Relaxed point defects in Si4NAlC4 (R3m)

Each is one defect in a periodic cell, named by the atoms that it adds and removes. Nearby atoms may have rearranged, and its site needn't be the most stable one. Unless it was free, the lattice is the bulk crystal's, which may come from another functional.

N in place of one Al atom (Al11C48N13Si48, charge +1, atomic moments summing to 0.7 μB), loosely relaxed in r2SCAN+rVV10:
120
Lattice="9.2302 5.3291 0 0 10.6581 0 0 3.5527 12.6073" pbc="T T T"
Si 1.439 7.936 0.021
Si 9.201 10.626 0.002
N 0.002 5.157 1.709
N 4.589 13.305 1.75
N 7.534 13.418 1.707
N 1.54 2.634 1.751
N 3.073 5.319 1.761
N 6.128 5.346 1.751
N 4.578 7.984 1.773
N 7.665 7.978 1.751
N 3.055 10.632 1.772
N 6.134 10.644 1.755
N 9.224 15.988 1.76
N 1.401 7.917 1.998
Al 1.518 4.429 2.439
Al 7.701 9.785 2.439
Al 6.164 12.426 2.444
Al 7.674 15.099 2.443
Al 4.618 4.42 2.46
Al 3.104 7.049 2.526
Al 6.145 7.104 2.467
Al 9.216 7.118 2.46
Al 1.511 9.825 2.526
Al 4.608 9.764 2.48
Al 3.07 12.427 2.467
N 0.302 7.345 2.774
C 0.196 7.279 4.109
C 0.021 1.791 4.431
C 4.64 4.449 4.432
C 1.57 4.461 4.418
C 6.186 7.119 4.434
C 4.632 9.779 4.447
C 7.701 9.796 4.417
C 6.175 12.43 4.416
C 3.099 12.454 4.434
C 7.724 15.122 4.417
C 3.141 7.104 4.467
C 1.574 9.821 4.467
Si 1.558 2.662 5.043
Si 0.022 5.229 5.022
Si 6.17 5.341 5.042
Si 7.716 7.994 5.041
Si 6.161 10.667 5.047
Si 4.634 13.337 5.039
Si 7.65 13.366 4.989
Si 3.112 5.328 5.059
Si 4.665 8.007 5.059
Si 1.687 8.071 5.059
Si 0.017 10.681 5.057
Si 3.116 10.691 5.062
C 0.013 5.362 6.901
C 1.547 7.996 6.93
C 7.701 8.004 6.942
C 6.158 10.664 6.947
C 1.551 13.328 6.945
C 4.631 13.324 6.943
C 7.732 13.313 6.888
C 6.168 15.992 6.942
C 3.091 5.323 6.953
C 4.63 7.997 6.956
C 0.007 10.668 6.951
C 3.089 10.669 6.96
Si 0.01 3.551 7.55
Si 7.692 11.55 7.543
Si 6.166 14.215 7.543
Si 1.559 6.22 7.551
Si 4.626 6.217 7.564
Si 0.013 8.892 7.551
Si 3.095 8.893 7.567
Si 6.162 8.889 7.565
Si 1.545 11.551 7.569
Si 4.621 11.555 7.574
Si 3.089 14.206 7.569
Si 7.699 16.883 7.566
C 1.534 6.21 9.444
C 7.685 11.542 9.44
C 6.159 14.202 9.447
C 4.608 6.208 9.458
C 3.068 8.878 9.465
C 6.148 8.88 9.459
C 9.227 8.885 9.453
C 1.527 11.541 9.47
C 4.603 11.546 9.478
C 3.073 14.194 9.475
C 9.226 14.204 9.45
C 7.686 16.876 9.463
Si 1.535 4.438 10.075
Si 3.068 7.098 10.074
Si 6.14 7.103 10.073
Si 1.524 9.765 10.083
Si 4.609 9.766 10.081
Si 7.684 9.768 10.071
Si 3.051 12.418 10.105
Si 6.147 12.429 10.076
Si 9.222 12.424 10.064
Si 4.611 15.089 10.075
Si 7.688 15.095 10.079
Si 9.221 17.758 10.081
C 1.523 4.429 11.981
C 3.054 7.096 11.98
C 6.119 7.101 11.965
C 1.51 9.746 12.003
C 4.594 9.762 11.985
C 7.675 9.758 11.979
C 6.126 12.422 11.985
C 9.208 12.408 11.955
C 4.594 15.077 11.984
C 7.674 15.088 11.982
C 9.197 17.756 12.003
C 3.013 12.397 12.058
Si 1.517 6.206 12.579
Si 4.594 6.205 12.578
Si 3.062 8.869 12.588
Si 6.134 8.871 12.58
Si 9.214 8.878 12.587
Si 4.589 11.529 12.598
Si 7.674 11.534 12.579
Si 3.05 14.195 12.596
Si 6.14 14.2 12.584
Si 7.653 16.864 12.6

N in place of one Al atom (Al11C48N13Si48, charge -1, atomic moments summing to 0.7 μB), loosely relaxed in r2SCAN+rVV10:
120
Lattice="9.2302 5.3291 0 0 10.6581 0 0 3.5527 12.6073" pbc="T T T"
Si 1.525 8.014 0.005
Si 9.207 10.66 0.004
Si 7.68 13.33 0.025
N 1.702 8.152 1.691
N 9.174 10.438 1.69
N 4.59 13.334 1.75
N 7.558 13.4 1.715
N 1.537 2.668 1.759
N 3.054 5.343 1.764
N 6.131 5.345 1.75
N 4.613 7.994 1.758
N 7.659 7.97 1.753
N 3.081 10.698 1.753
N 6.129 10.656 1.753
N 9.219 16.01 1.754
Al 6.186 12.452 2.435
Al 7.692 15.062 2.436
Al 4.602 4.448 2.453
Al 1.481 4.502 2.468
Al 2.998 7.127 2.468
Al 6.133 7.1 2.457
Al 9.219 7.123 2.456
Al 1.528 9.782 2.451
Al 4.595 9.771 2.455
Al 7.676 9.773 2.45
Al 3.07 12.455 2.456
N 0.495 6.82 3.222
C 0.008 1.774 4.432
C 1.558 4.415 4.449
C 4.618 4.44 4.428
C 0.024 7.092 4.414
C 3.109 7.103 4.449
C 6.165 7.107 4.431
C 1.539 9.766 4.438
C 4.622 9.766 4.431
C 7.698 9.772 4.437
C 3.083 12.425 4.431
C 6.147 12.425 4.419
C 7.698 15.113 4.42
Si 1.551 2.645 5.038
Si 3.087 5.325 5.04
Si 6.153 5.332 5.028
Si 4.639 7.995 5.038
Si 7.699 7.984 5.036
Si 0.001 10.659 5.035
Si 3.09 10.658 5.035
Si 6.155 10.658 5.031
Si 4.614 13.323 5.027
Si 7.633 13.358 5.007
Si 0.026 5.209 5.088
Si 1.656 8.033 5.089
C 3.081 5.327 6.943
C 4.621 7.995 6.947
C 7.694 7.994 6.944
C 0 10.659 6.941
C 3.079 10.657 6.944
C 6.154 10.658 6.936
C 1.541 13.316 6.947
C 4.618 13.321 6.936
C 7.705 13.316 6.914
C 6.156 15.987 6.937
C 0.003 5.328 6.958
C 1.54 7.993 6.959
Si 6.153 14.212 7.547
Si 0.002 3.537 7.569
Si 1.551 6.211 7.565
Si 4.618 6.218 7.556
Si 3.091 8.89 7.57
Si 6.156 8.885 7.557
Si 1.538 11.543 7.563
Si 4.617 11.547 7.553
Si 7.684 11.546 7.55
Si 3.079 14.209 7.555
Si 9.227 14.219 7.557
Si 7.691 16.875 7.559
C 4.615 11.547 9.448
C 7.687 11.547 9.444
C 3.076 14.216 9.45
C 6.156 14.21 9.447
C 1.539 6.217 9.452
C 4.61 6.219 9.451
C 3.07 8.885 9.463
C 6.149 8.887 9.452
C 9.228 8.885 9.46
C 1.535 11.549 9.458
C 9.226 14.212 9.451
C 7.687 16.879 9.452
Si 1.538 4.443 10.079
Si 3.073 7.108 10.081
Si 6.146 7.11 10.074
Si 1.528 9.777 10.09
Si 4.61 9.775 10.079
Si 7.685 9.772 10.076
Si 3.078 12.44 10.071
Si 6.149 12.437 10.074
Si 9.225 12.433 10.069
Si 4.615 15.102 10.072
Si 7.687 15.106 10.084
Si 9.222 17.764 10.088
C 1.531 4.447 11.98
C 3.063 7.116 11.982
C 6.136 7.116 11.954
C 1.517 9.782 11.989
C 4.599 9.777 11.981
C 7.68 9.773 11.976
C 3.079 12.448 11.953
C 6.146 12.439 11.978
C 9.22 12.427 11.951
C 4.61 15.108 11.974
C 7.681 15.108 11.976
C 9.216 17.771 11.978
Si 1.523 6.227 12.591
Si 4.61 6.23 12.582
Si 3.052 8.896 12.594
Si 6.139 8.881 12.583
Si 9.222 8.881 12.586
Si 7.686 11.549 12.585
Si 4.6 11.555 12.59
Si 3.073 14.216 12.584
Si 6.152 14.219 12.584

N in place of one Al atom (Al11C48N13Si48, charge -3, atomic moments summing to 0.6 μB), loosely relaxed in r2SCAN+rVV10:
120
Lattice="9.2302 5.3291 0 0 10.6581 0 0 3.5527 12.6073" pbc="T T T"
Si 6.161 5.3 0.009
Si 1.548 7.977 0.017
Si 9.228 10.653 0.021
Si 9.227 15.942 0.001
N 7.383 13.383 1.541
N 0.003 5.165 1.704
N 1.727 8.035 1.688
N 6.152 10.623 1.746
N 4.569 13.3 1.749
N 1.534 2.625 1.754
N 3.091 5.299 1.754
N 6.157 5.311 1.758
N 4.656 7.971 1.755
N 7.697 7.952 1.753
N 0.024 10.596 1.771
N 3.089 10.647 1.761
Al 1.504 4.459 2.446
Al 7.734 9.783 2.443
Al 6.187 12.417 2.444
Al 4.656 4.418 2.455
Al 6.179 7.048 2.458
Al 9.226 7.05 2.461
Al 3.062 7.09 2.45
Al 1.535 9.654 2.481
Al 4.621 9.743 2.458
Al 3.067 12.414 2.461
Al 7.929 14.747 2.593
N 8.743 13.15 3.467
C 0.014 1.781 4.434
C 1.544 4.447 4.428
C 4.621 4.445 4.436
C 3.129 7.107 4.434
C 6.164 7.127 4.435
C 4.619 9.777 4.432
C 7.692 9.778 4.421
C 3.077 12.443 4.435
C 6.128 12.43 4.434
C 0.093 7.153 4.55
C 1.558 9.779 4.459
C 7.66 15.176 4.517
Si 1.543 2.674 5.022
Si 3.083 5.333 5.018
Si 6.142 5.363 5.046
Si 4.641 8.007 5.024
Si 7.704 8.003 5.018
Si 3.085 10.671 5.033
Si 6.157 10.671 5.02
Si 9.226 10.668 5.012
Si 4.614 13.328 5.03
Si 7.661 13.356 4.984
Si 9.229 15.993 5.049
Si 1.636 8.017 5.076
C 0.008 5.343 6.93
C 3.077 5.335 6.932
C 4.623 8.007 6.942
C 7.699 8.002 6.934
C 3.089 10.669 6.948
C 6.161 10.668 6.929
C 1.541 13.329 6.939
C 4.613 13.333 6.943
C 7.68 13.34 6.948
C 1.567 8.004 6.973
C 0.011 10.667 6.954
C 6.14 16.007 6.957
Si 0.005 3.564 7.545
Si 0.001 8.885 7.545
Si 6.162 8.897 7.541
Si 4.626 11.556 7.549
Si 7.693 11.564 7.538
Si 3.077 14.22 7.548
Si 7.694 16.881 7.55
Si 1.546 6.222 7.551
Si 4.606 6.227 7.55
Si 3.093 8.897 7.57
Si 1.545 11.552 7.557
Si 6.15 14.225 7.553
C 0.002 3.553 9.447
C 4.6 6.217 9.44
C 0.006 8.877 9.444
C 6.157 8.894 9.433
C 4.624 11.547 9.448
C 7.694 11.542 9.445
C 3.076 14.214 9.448
C 7.688 16.877 9.445
C 1.541 6.211 9.451
C 3.086 8.886 9.464
C 1.546 11.546 9.451
C 6.146 14.212 9.452
Si 6.133 7.118 10.043
Si 1.537 4.435 10.081
Si 0 7.099 10.071
Si 3.073 7.106 10.08
Si 1.538 9.768 10.085
Si 4.622 9.773 10.083
Si 7.695 9.765 10.077
Si 0.004 12.431 10.076
Si 3.086 12.437 10.072
Si 6.159 12.434 10.074
Si 4.613 15.102 10.076
Si 7.693 15.09 10.066
C 6.112 7.119 11.894
C 3.093 12.432 11.948
C 7.692 15.079 11.943
C 1.534 4.421 11.985
C 3.066 7.094 11.978
C 7.697 9.75 11.982
C 1.538 9.758 11.973
C 4.62 9.763 11.98
C -0.001 12.413 11.961
C 6.161 12.423 11.975
C 9.229 12.415 11.951
C 4.615 15.092 11.978
Si 7.648 16.867 12.53
Si 1.526 6.203 12.59
Si 4.618 6.215 12.586
Si 3.072 8.876 12.59
Si 4.619 11.537 12.591
Si 7.704 11.529 12.589
Si 3.08 14.191 12.596
Si 6.167 14.205 12.582

N in place of one Si atom (Al12C48N13Si47, charge +1), loosely relaxed in r2SCAN+rVV10:
120
Lattice="9.2302 5.3291 0 0 10.6581 0 0 3.5527 12.6073" pbc="T T T"
N 9.228 15.981 1.736
N 1.522 2.648 1.773
N 3.073 5.326 1.764
N 6.168 5.319 1.771
N 1.531 8.007 1.771
N 4.613 7.99 1.757
N 7.703 7.977 1.772
N 3.058 10.649 1.771
N 6.153 10.655 1.764
N 9.228 10.657 1.756
N 4.613 13.319 1.757
N 7.696 13.335 1.772
Al 1.531 4.43 2.47
Al 4.621 4.438 2.469
Al 3.069 7.109 2.471
Al 6.149 7.102 2.477
Al 9.228 7.055 2.497
Al 1.499 9.788 2.497
Al 4.605 9.767 2.47
Al 7.695 9.758 2.469
Al 3.076 12.431 2.477
Al 6.157 12.438 2.47
Al 9.229 12.43 2.48
Al 7.728 15.117 2.497
C 1.521 4.389 4.435
C 4.662 4.447 4.434
C 0 7.081 4.445
C 3.041 7.138 4.436
C 6.131 7.111 4.444
C 7.705 9.717 4.434
C 4.567 9.776 4.435
C 3.093 12.441 4.444
C 6.188 12.467 4.435
C 9.227 6.872 4.527
C 1.344 9.879 4.525
C 7.886 15.209 4.527
Si 3.074 5.326 5.038
Si 4.593 8.001 5.049
Si 9.227 10.633 5.049
Si 6.151 10.655 5.039
Si 4.633 13.329 5.049
Si 1.546 2.608 5.07
Si 6.191 5.361 5.071
Si 7.676 7.936 5.07
Si 1.485 8.01 5.071
Si 3.036 10.691 5.07
Si 7.742 13.337 5.072
N 9.226 15.986 5.079
C 9.226 15.984 6.744
C 3.072 5.326 6.941
C 9.227 10.65 6.949
C 6.15 10.655 6.941
C 1.537 7.987 6.957
C 4.606 7.992 6.951
C 7.684 7.992 6.955
C 3.077 10.657 6.956
C 1.537 13.322 6.955
C 4.615 13.322 6.951
C 7.688 13.316 6.957
C 6.144 15.984 6.957
Si 1.541 11.547 7.516
Si 9.227 14.201 7.517
Si 7.68 16.876 7.516
Si 1.534 6.209 7.56
Si 4.604 6.218 7.561
Si 3.073 8.88 7.567
Si 6.142 8.882 7.559
Si 9.225 8.879 7.564
Si 4.617 11.547 7.561
Si 7.688 11.537 7.559
Si 3.078 14.211 7.559
Si 6.149 14.207 7.566
C 1.517 11.533 9.427
C 9.227 14.229 9.431
C 7.706 16.862 9.427
C 1.536 6.214 9.461
C 4.611 6.211 9.464
C 3.074 8.878 9.467
C 6.151 8.879 9.459
C 9.226 8.879 9.462
C 4.613 11.541 9.463
C 7.688 11.544 9.459
C 3.072 14.207 9.459
C 6.15 14.207 9.466
Si 1.534 4.439 10.074
Si 3.072 7.102 10.08
Si 6.155 7.1 10.061
Si 1.535 9.769 10.069
Si 4.613 9.765 10.079
Si 7.687 9.769 10.074
Si 3.067 12.428 10.061
Si 6.15 12.431 10.079
Si 9.226 12.437 10.061
Si 4.609 15.093 10.08
Si 7.688 15.099 10.069
Si 9.226 17.759 10.064
C 1.533 4.44 11.982
C 3.07 7.102 11.992
C 6.155 7.099 11.978
C 1.534 9.773 11.984
C 4.615 9.763 11.991
C 7.688 9.768 11.982
C 3.067 12.429 11.978
C 6.152 12.43 11.991
C 9.226 12.439 11.978
C 4.608 15.092 11.991
C 7.688 15.101 11.984
C 9.226 17.76 11.975
Si 1.53 6.212 12.59
Si 4.611 6.212 12.583
Si 3.073 8.879 12.587
Si 6.158 8.875 12.589
Si 9.227 8.878 12.568
Si 1.532 11.549 12.589
Si 4.612 11.541 12.582
Si 7.694 11.54 12.589
Si 3.065 14.205 12.589
Si 6.15 14.207 12.587
Si 9.227 14.212 12.583
Si 7.692 16.878 12.589

N in place of one Si atom (Al12C48N13Si47, charge -1), loosely relaxed in r2SCAN+rVV10:
120
Lattice="9.2302 5.3291 0 0 10.6581 0 0 3.5527 12.6073" pbc="T T T"
Si 1.489 2.689 0.002
Si 7.738 8.017 0.001
Si 9.229 10.602 0
N 1.567 2.643 1.805
N 3.077 5.326 1.764
N 6.146 5.324 1.759
N 0 5.359 1.804
N 1.54 7.998 1.757
N 4.611 7.989 1.759
N 7.661 7.971 1.805
N -0.001 10.656 1.764
N 3.083 10.653 1.759
N 6.153 10.655 1.765
N 4.619 13.317 1.759
N 7.69 13.327 1.758
Al -0.001 1.782 2.482
Al 1.532 4.431 2.478
Al 4.612 4.434 2.477
Al 0 7.114 2.482
Al 3.074 7.102 2.473
Al 6.143 7.096 2.492
Al 1.541 9.774 2.473
Al 4.618 9.763 2.478
Al 7.699 9.76 2.477
Al 3.086 12.426 2.492
Al 6.156 12.431 2.473
Al 7.689 15.103 2.473
C 0.001 1.773 4.45
C 1.542 4.435 4.442
C 4.616 4.435 4.442
C 0.001 7.11 4.441
C 3.079 7.102 4.435
C 1.542 9.773 4.435
C 4.616 9.764 4.443
C 7.689 9.763 4.442
C 6.152 12.431 4.435
C 7.689 15.102 4.435
C 6.147 7.098 4.456
C 3.084 12.427 4.455
Si 1.54 2.66 5.047
Si 0 5.324 5.027
Si 3.075 5.326 5.039
Si 6.149 5.326 5.049
Si 1.542 7.996 5.029
Si 4.614 7.99 5.049
Si 7.69 7.988 5.047
Si 0 10.657 5.04
Si 3.08 10.655 5.049
Si 6.155 10.655 5.039
Si 4.616 13.32 5.049
Si 7.688 13.325 5.029
C 3.069 5.331 6.945
C 1.546 7.997 6.921
C -0.001 10.649 6.947
C 9.228 10.647 6.92
C 6.158 10.658 6.946
C 7.68 13.327 6.92
C 4.617 7.995 6.959
C 7.691 7.984 6.958
C 3.082 10.656 6.958
C 1.537 13.314 6.959
C 4.611 13.324 6.958
C 6.146 15.985 6.958
Si 1.516 6.228 7.528
Si 7.71 11.557 7.527
Si 9.228 14.185 7.528
Si 4.601 6.219 7.563
Si 3.074 8.879 7.559
Si 6.161 8.888 7.563
Si 9.228 8.881 7.556
Si 1.535 11.532 7.563
Si 4.625 11.548 7.563
Si 3.066 14.218 7.562
Si 6.152 14.209 7.559
Si 7.692 16.861 7.563
C 1.344 6.326 9.421
C 7.886 11.656 9.419
N 9.227 12.434 9.403
C 9.229 13.983 9.419
C -0.001 3.542 9.463
C 4.563 6.227 9.468
C 3.083 8.883 9.465
C 6.188 8.916 9.468
C 1.524 11.495 9.468
C 4.664 11.557 9.466
C 3.04 14.246 9.468
C 6.144 14.213 9.465
C 7.705 16.824 9.467
Si 1.475 4.505 10.094
Si 2.986 7.124 10.095
Si 6.151 7.102 10.082
Si 1.512 9.683 10.096
Si 4.625 9.776 10.083
Si 7.751 9.832 10.096
Si 3.076 12.433 10.081
Si 6.24 12.455 10.095
Si 7.714 15.01 10.096
Si 4.601 15.104 10.083
Si 9.228 17.749 10.083
C 1.531 4.45 11.999
C 3.062 7.103 11.999
C 6.151 7.104 11.987
C 1.53 9.759 11.999
C 4.613 9.769 11.989
C 7.694 9.778 11.999
C 3.075 12.433 11.987
C 6.163 12.433 12
C 4.613 15.098 11.989
C 7.695 15.088 12
C 9.228 17.762 11.989
C 9.227 12.433 12.164
Si 4.603 6.218 12.584
Si 3.069 8.876 12.591
Si 6.158 8.886 12.584
Si 9.229 8.887 12.592
Si 1.536 11.536 12.583
Si 4.623 11.548 12.584
Si 3.068 14.216 12.584
Si 6.157 14.205 12.592
Si 7.691 16.864 12.583

N in place of one Si atom (Al12C48N13Si47, charge -3), loosely relaxed in r2SCAN+rVV10:
120
Lattice="9.2302 5.3291 0 0 10.6581 0 0 3.5527 12.6073" pbc="T T T"
N 9.225 6.319 0.03
N 1.553 2.676 1.73
N 7.672 8.003 1.731
N 3.095 5.312 1.759
N 6.174 5.304 1.766
N 1.559 7.944 1.765
N 4.619 7.977 1.762
N 3.05 10.635 1.766
N 6.13 10.641 1.759
N 9.227 10.661 1.751
N 4.606 13.304 1.761
N 7.666 13.273 1.765
Al 9.228 6.964 2.244
N 9.227 15.839 2.289
Al 1.532 4.423 2.459
Al 4.629 4.425 2.469
Al 3.081 7.083 2.473
Al 6.179 7.087 2.461
Al 1.533 9.71 2.524
Al 4.596 9.755 2.47
Al 7.693 9.75 2.459
Al 3.046 12.416 2.462
Al 6.144 12.412 2.474
Al 9.228 12.443 2.472
Al 7.691 15.038 2.525
C 1.537 4.445 4.429
C 4.602 4.429 4.44
C -0.001 7.11 4.448
C 3.084 7.091 4.447
C 6.154 7.092 4.435
C 9.229 7.134 4.378
C 4.624 9.759 4.441
C 7.69 9.773 4.429
C 3.072 12.422 4.435
C 6.143 12.418 4.447
C 1.597 9.732 4.497
C 7.629 15.059 4.498
Si 9.227 15.984 4.909
Si 1.513 2.655 5.012
Si 3.071 5.32 5.039
Si 4.622 7.984 5.04
Si 7.713 7.982 5.011
Si 6.155 10.648 5.04
Si 9.227 10.659 5.031
Si 4.604 13.313 5.04
Si 6.139 5.314 5.055
Si 1.549 7.99 5.061
Si 3.085 10.644 5.055
Si 7.675 13.316 5.062
C 7.687 7.995 6.93
C 9.227 10.656 6.941
C 1.536 13.325 6.93
C 9.226 15.999 6.902
C 3.069 5.33 6.951
C 1.537 7.992 6.964
C 4.615 7.995 6.954
C 3.086 10.665 6.958
C 6.153 10.658 6.953
C 4.609 13.324 6.954
C 7.686 13.319 6.963
C 6.135 15.993 6.958
Si 1.528 11.549 7.544
Si 9.225 14.238 7.541
Si 7.693 16.877 7.543
Si 1.528 6.222 7.564
Si 4.607 6.22 7.57
Si 3.077 8.89 7.566
Si 6.161 8.881 7.563
Si 9.226 8.874 7.551
Si 4.614 11.549 7.57
Si 7.693 11.55 7.564
Si 3.061 14.211 7.562
Si 6.145 14.218 7.566
C 9.228 8.867 9.436
C 1.541 11.556 9.439
C 9.226 14.246 9.446
C 7.683 16.885 9.439
C 1.526 6.234 9.452
C 4.608 6.224 9.469
C 3.085 8.891 9.468
C 6.169 8.892 9.472
C 4.615 11.554 9.469
C 7.695 11.561 9.453
C 3.054 14.221 9.47
C 6.137 14.221 9.468
Si 1.49 4.451 10.084
Si 3.071 7.114 10.087
Si 6.162 7.107 10.086
Si 1.542 9.794 10.085
Si 4.635 9.776 10.09
Si 7.734 9.777 10.085
Si 3.06 12.438 10.085
Si 6.152 12.443 10.087
Si 9.225 12.474 10.059
Si 4.586 15.104 10.091
Si 7.68 15.123 10.085
Si 9.226 17.75 10.141
C 9.227 12.526 11.944
C 9.227 17.598 11.936
C 1.357 4.506 11.968
C 3.083 7.12 11.983
C 6.156 7.083 11.989
C 1.585 9.758 11.989
C 4.695 9.766 11.994
C 7.865 9.828 11.968
C 3.065 12.417 11.989
C 6.144 12.445 11.984
C 4.525 15.091 11.995
C 7.639 15.09 11.989
Si 4.601 6.214 12.584
Si 1.488 6.252 12.562
Si 3.119 8.878 12.583
Si 6.296 8.862 12.594
Si 4.625 11.544 12.584
Si 1.496 11.554 12.579
Si 7.739 11.575 12.562
Si 2.928 14.194 12.594
Si 6.107 14.205 12.583
Si 9.228 14.255 12.568
Si 7.729 16.882 12.578

N in place of one Si atom (Al12C48N13Si47, charge -2, atomic moments summing to 0.7 μB), loosely relaxed in r2SCAN+rVV10:
120
Lattice="9.2302 5.3291 0 0 10.6581 0 0 3.5527 12.6073" pbc="T T T"
N 9.227 6.282 0.013
N 1.549 2.68 1.746
N 7.676 8.008 1.747
N 3.096 5.318 1.759
N 6.177 5.314 1.765
N 1.552 7.957 1.764
N 4.615 7.982 1.761
N 3.048 10.644 1.765
N 6.128 10.646 1.76
N 9.227 10.662 1.755
N 4.61 13.31 1.76
N 7.672 13.285 1.764
N 9.227 15.893 2.059
Al 9.228 7.019 2.345
Al 1.537 4.437 2.466
Al 4.63 4.431 2.47
Al 3.076 7.092 2.473
Al 6.169 7.095 2.467
Al 1.514 9.732 2.495
Al 4.594 9.76 2.47
Al 7.689 9.765 2.466
Al 3.056 12.424 2.467
Al 6.149 12.421 2.473
Al 9.228 12.442 2.471
Al 7.711 15.06 2.496
C 1.538 4.443 4.433
C 4.609 4.433 4.439
C 3.08 7.097 4.445
C 6.153 7.097 4.435
C 9.229 7.119 4.403
C 4.617 9.763 4.439
C 7.689 9.772 4.433
C 3.074 12.426 4.435
C 6.147 12.425 4.444
C 9.228 12.436 4.445
C 1.563 9.748 4.473
C 7.663 15.077 4.474
Si 1.522 2.657 5.021
Si 3.073 5.324 5.04
Si 6.148 5.319 5.047
Si 4.618 7.987 5.04
Si 7.704 7.986 5.021
Si 3.077 10.648 5.047
Si 6.152 10.653 5.04
Si 9.228 10.659 5.035
Si 4.607 13.316 5.04
Si 9.228 15.988 4.995
Si 1.542 7.991 5.053
Si 7.683 13.319 5.054
C 7.687 7.991 6.934
C 9.226 10.654 6.944
C 1.536 13.32 6.934
C 9.226 15.993 6.928
C 3.07 5.328 6.951
C 1.536 7.991 6.961
C 4.617 7.994 6.953
C 3.082 10.658 6.951
C 6.151 10.657 6.952
C 4.607 13.323 6.952
C 7.686 13.319 6.961
C 6.14 15.988 6.951
Si 9.226 8.87 7.548
Si 1.53 6.218 7.563
Si 4.609 6.217 7.565
Si 3.077 8.884 7.564
Si 6.16 8.881 7.562
Si 1.534 11.546 7.552
Si 4.611 11.547 7.565
Si 7.691 11.546 7.563
Si 3.061 14.21 7.561
Si 6.144 14.214 7.564
Si 9.226 14.225 7.555
Si 7.687 16.875 7.553
C 9.228 8.853 9.434
C 1.543 11.547 9.442
C 7.68 16.877 9.441
C 1.53 6.221 9.461
C 4.61 6.219 9.467
C 3.085 8.885 9.467
C 6.168 8.887 9.473
C 4.613 11.549 9.467
C 7.694 11.55 9.462
C 3.056 14.215 9.471
C 6.139 14.214 9.467
C 9.227 14.232 9.457
Si 1.487 4.432 10.07
Si 3.073 7.108 10.082
Si 6.162 7.103 10.083
Si 1.543 9.784 10.087
Si 4.631 9.772 10.085
Si 7.736 9.761 10.071
Si 3.06 12.432 10.083
Si 6.149 12.436 10.082
Si 9.226 12.461 10.071
Si 4.59 15.1 10.085
Si 7.679 15.114 10.087
Si 9.226 17.735 10.135
C 9.225 17.59 11.928
C 1.355 4.493 11.973
C 3.086 7.111 11.983
C 6.163 7.092 11.988
C 1.583 9.751 11.991
C 4.689 9.767 11.992
C 7.869 9.819 11.974
C 3.058 12.424 11.989
C 6.138 12.438 11.983
C 9.226 12.501 11.965
C 4.531 15.093 11.991
C 7.64 15.083 11.991
Si 4.61 6.216 12.586
Si 1.51 6.263 12.583
Si 3.116 8.876 12.585
Si 6.279 8.866 12.599
Si 1.492 11.549 12.576
Si 4.614 11.546 12.586
Si 7.714 11.59 12.583
Si 2.946 14.196 12.598
Si 6.108 14.203 12.586
Si 9.227 14.247 12.575
Si 7.731 16.878 12.576

C in place of one Al atom (Al11C49N12Si48, charge +1), loosely relaxed in r2SCAN+rVV10:
120
Lattice="9.2302 5.3291 0 0 10.6581 0 0 3.5527 12.6073" pbc="T T T"
N 1.534 2.709 1.769
N 3.089 5.321 1.753
N 6.189 5.302 1.768
N 4.576 7.975 1.769
N 7.7 8.038 1.769
N 3.043 10.631 1.768
N 0.002 10.672 1.753
N 6.144 10.65 1.754
N 4.657 13.305 1.768
N 0.001 5.609 1.856
N 1.294 7.852 1.855
N 7.938 13.181 1.855
C 0.003 7.105 2.434
Al 0.002 1.797 2.486
Al 4.634 4.43 2.487
Al 1.552 4.494 2.499
Al 3.039 7.067 2.498
Al 6.156 7.105 2.488
Al 1.488 9.753 2.496
Al 4.599 9.759 2.487
Al 7.683 9.824 2.5
Al 3.078 12.434 2.488
Al 6.196 12.397 2.498
Al 7.746 15.081 2.496
C 0.002 7.105 4.111
C 0.003 1.78 4.443
C 1.55 4.439 4.44
C 4.619 4.439 4.446
C 3.087 7.098 4.439
C 6.156 7.105 4.443
C 1.539 9.779 4.437
C 4.616 9.767 4.446
C 7.684 9.768 4.441
C 3.079 12.434 4.442
C 6.148 12.427 4.439
C 7.697 15.108 4.436
Si 1.543 2.663 5.044
Si 0.002 5.327 4.965
Si 6.154 5.332 5.044
Si 1.543 7.995 4.962
Si 4.621 7.992 5.045
Si 7.692 7.992 5.045
Si 0.002 10.666 5.046
Si 3.08 10.661 5.044
Si 4.613 13.322 5.046
Si 7.69 13.325 4.962
Si 3.085 5.325 5.054
Si 6.148 10.655 5.053
C 0 5.357 6.895
C 1.516 7.981 6.892
C 4.615 7.989 6.95
C 7.691 7.998 6.948
C 0 10.662 6.947
C 3.073 10.657 6.948
C 1.54 13.326 6.948
C 7.714 13.311 6.892
C 6.158 15.987 6.948
C 3.079 5.328 6.96
C 6.151 10.657 6.96
C 4.616 13.319 6.95
Si 0 3.565 7.534
Si 1.534 6.221 7.542
Si 0 8.882 7.532
Si 3.068 8.876 7.534
Si 7.695 11.551 7.541
Si 6.161 14.206 7.533
Si 4.621 6.216 7.565
Si 6.151 8.878 7.564
Si 4.609 11.545 7.564
Si 1.537 11.55 7.555
Si 3.078 14.207 7.564
Si 7.693 16.879 7.556
C 0.001 8.884 9.447
C 0.001 3.566 9.452
C 1.534 6.225 9.461
C 4.625 6.215 9.476
C 3.07 8.875 9.451
C 6.156 8.876 9.476
C 1.535 11.546 9.463
C 4.607 11.544 9.476
C 7.697 11.555 9.46
C 3.076 14.204 9.476
C 6.162 14.205 9.451
C 7.697 16.876 9.464
Si 1.538 4.449 10.073
Si 0 7.123 10.081
Si 3.08 7.102 10.073
Si 6.168 7.098 10.092
Si 1.536 9.769 10.061
Si 4.613 9.763 10.074
Si 7.692 9.779 10.073
Si 0 12.443 10.062
Si 3.062 12.426 10.091
Si 6.15 12.432 10.073
Si 4.617 15.093 10.073
Si 7.694 15.099 10.062
C 1.535 4.456 11.989
C 0 7.146 12.031
C 3.088 7.102 11.989
C 6.187 7.087 12.037
C 1.543 9.766 11.982
C 4.621 9.759 11.989
C 7.695 9.786 11.989
C 0 12.447 11.983
C 3.043 12.415 12.037
C 6.141 12.432 11.989
C 4.609 15.088 11.989
C 7.687 15.096 11.982
Si 0.001 3.569 12.583
Si 1.543 6.234 12.595
Si 0 8.944 12.605
Si 3.087 8.874 12.583
Si 6.169 8.878 12.595
Si 1.483 11.515 12.604
Si 4.604 11.534 12.595
Si 7.688 11.564 12.596
Si 3.062 14.207 12.594
Si 6.144 14.203 12.584
Si 7.748 16.845 12.605
Si 4.628 16.863 12.595
